Relaxed crystal structures

RhVO4 (P21/c), relaxed in r2SCAN:
{"group": "P2_1/c", "cell": {"a": 5.816, "b": 4.594, "c": 5.377, "beta": 122.57}, "sites": [["V", "2a", 0, 0, 0], ["Rh", "2b", 0.5, 0, 0], ["O", "4e", 0.1351, 0.2996, 0.3081], ["O", "4e", 0.6682, 0.314, 0.2965]]}

IrVO4 (P21), relaxed in r2SCAN:
{"group": "P2_1", "cell": {"a": 5.387, "b": 4.655, "c": 5.374, "beta": 115.24}, "sites": [["Ir", "2a", 0.0157, 0, 0.2544], ["V", "2a", 0.4643, 0.9686, 0.7329], ["O", "2a", 0.1547, 0.1872, 0.6286], ["O", "2a", 0.1722, 0.3191, 0.117], ["O", "2a", 0.3506, 0.686, 0.91], ["O", "2a", 0.3799, 0.7861, 0.4154]]}

IrVO4 (Pnc2), relaxed in r2SCAN:
{"group": "Pnc2", "cell": {"a": 4.954, "b": 4.367, "c": 5.622}, "sites": [["V", "2a", 0, 0, 0.125], ["Ir", "2b", 0.5, 0, 0.797], ["O", "4c", 0.1583, 0.2592, 0.3164], ["O", "4c", 0.3109, 0.727, 0.5563]]}
